Relaxed structures: Ba3As2S8

Biaxial strain was applied to Ba3As2S8 in the (0001) plane. Positive strain is tensile. Indices refer to the conventional cell of the ordered crystal (P-3m1). The atoms and the rest of the lattice relaxed, so that the only stress is the imposed one.

Ba3As2S8 (P-3m1), unstable to distortion according to a learned potential, relaxed in PBEsol (VASP):
{"group": "P-3m1", "cell": {"a": 6.656, "c": 8.711}, "sites": [["As", "2d", "1/3", "2/3", 0.7878], ["Ba", "1a", 0, 0, 0], ["Ba", "2d", "1/3", "2/3", 0.3769], ["S", "2d", "1/3", "2/3", 0.0337], ["S", "6i", 0.1609, 0.3218, 0.6878]]}

Ba3As2S8 (P-3m1), -1.5% biaxial strain in the (0001) plane, relaxed in r2SCAN (VASP):
{"group": "P-3m1", "cell": {"a": 6.68, "c": 8.871}, "sites": [["As", "2d", "1/3", "2/3", 0.7877], ["Ba", "1a", 0, 0, 0], ["Ba", "2d", "1/3", "2/3", 0.3745], ["S", "2d", "1/3", "2/3", 0.0282], ["S", "6i", 0.1627, 0.3254, 0.6902]]}

Ba3As2S8 (P-3m1), -1.5% biaxial strain in the (0001) plane, relaxed in PBEsol (VASP):
{"group": "P-3m1", "cell": {"a": 6.556, "c": 8.748}, "sites": [["As", "2d", "1/3", "2/3", 0.7883], ["Ba", "1a", 0, 0, 0], ["Ba", "2d", "1/3", "2/3", 0.3772], ["S", "2d", "1/3", "2/3", 0.0333], ["S", "6i", 0.1591, 0.3182, 0.688]]}

Ba3As2S8 (P-3m1), -0.75% biaxial strain in the (0001) plane, relaxed in r2SCAN (VASP):
{"group": "P-3m1", "cell": {"a": 6.73, "c": 8.849}, "sites": [["As", "2d", "1/3", "2/3", 0.7876], ["Ba", "1a", 0, 0, 0], ["Ba", "2d", "1/3", "2/3", 0.3744], ["S", "2d", "1/3", "2/3", 0.0285], ["S", "6i", 0.1636, 0.3272, 0.6902]]}

Ba3As2S8 (P-3m1), -0.75% biaxial strain in the (0001) plane, relaxed in PBEsol (VASP):
{"group": "P-3m1", "cell": {"a": 6.606, "c": 8.729}, "sites": [["As", "2d", "1/3", "2/3", 0.788], ["Ba", "1a", 0, 0, 0], ["Ba", "2d", "1/3", "2/3", 0.377], ["S", "2d", "1/3", "2/3", 0.0335], ["S", "6i", 0.16, 0.32, 0.6879]]}

Ba3As2S8 (P-3m1), +0.75% biaxial strain in the (0001) plane, relaxed in r2SCAN (VASP):
{"group": "P-3m1", "cell": {"a": 6.832, "c": 8.808}, "sites": [["As", "2d", "1/3", "2/3", 0.7874], ["Ba", "1a", 0, 0, 0], ["Ba", "2d", "1/3", "2/3", 0.3745], ["S", "2d", "1/3", "2/3", 0.0293], ["S", "6i", 0.1654, 0.3308, 0.6901]]}

Ba3As2S8 (P-3m1), +0.75% biaxial strain in the (0001) plane, relaxed in PBEsol (VASP):
{"group": "P-3m1", "cell": {"a": 6.706, "c": 8.693}, "sites": [["As", "2d", "1/3", "2/3", 0.7877], ["Ba", "1a", 0, 0, 0], ["Ba", "2d", "1/3", "2/3", 0.3769], ["S", "2d", "1/3", "2/3", 0.034], ["S", "6i", 0.1618, 0.3236, 0.6878]]}

Ba3As2S8 (P-3m1), +1.5% biaxial strain in the (0001) plane, relaxed in r2SCAN (VASP):
{"group": "P-3m1", "cell": {"a": 6.883, "c": 8.788}, "sites": [["As", "2d", "1/3", "2/3", 0.7875], ["Ba", "1a", 0, 0, 0], ["Ba", "2d", "1/3", "2/3", 0.3747], ["S", "2d", "1/3", "2/3", 0.0298], ["S", "6i", 0.1664, 0.3327, 0.6902]]}

Ba3As2S8 (P-3m1), +1.5% biaxial strain in the (0001) plane, relaxed in PBEsol (VASP):
{"group": "P-3m1", "cell": {"a": 6.756, "c": 8.674}, "sites": [["As", "2d", "1/3", "2/3", 0.7877], ["Ba", "1a", 0, 0, 0], ["Ba", "2d", "1/3", "2/3", 0.3771], ["S", "2d", "1/3", "2/3", 0.0344], ["S", "6i", 0.1628, 0.3255, 0.6878]]}

Ba3As2S8 (P-3m1), +1.5% biaxial strain in the (0001) plane, other dimensions held, relaxed in r2SCAN (VASP):
{"group": "P-3m1", "cell": {"a": 6.883, "c": 8.828}, "sites": [["As", "2d", "1/3", "2/3", 0.7876], ["Ba", "1a", 0, 0, 0], ["Ba", "2d", "1/3", "2/3", 0.3742], ["S", "2d", "1/3", "2/3", 0.029], ["S", "6i", 0.1664, 0.3327, 0.6905]]}

Ba3As2S8 (P-3m1), +1.5% biaxial strain in the (0001) plane, other dimensions held, relaxed in PBEsol (VASP):
{"group": "P-3m1", "cell": {"a": 6.756, "c": 8.711}, "sites": [["As", "2d", "1/3", "2/3", 0.7877], ["Ba", "1a", 0, 0, 0], ["Ba", "2d", "1/3", "2/3", 0.3766], ["S", "2d", "1/3", "2/3", 0.0336], ["S", "6i", 0.1628, 0.3256, 0.6882]]}
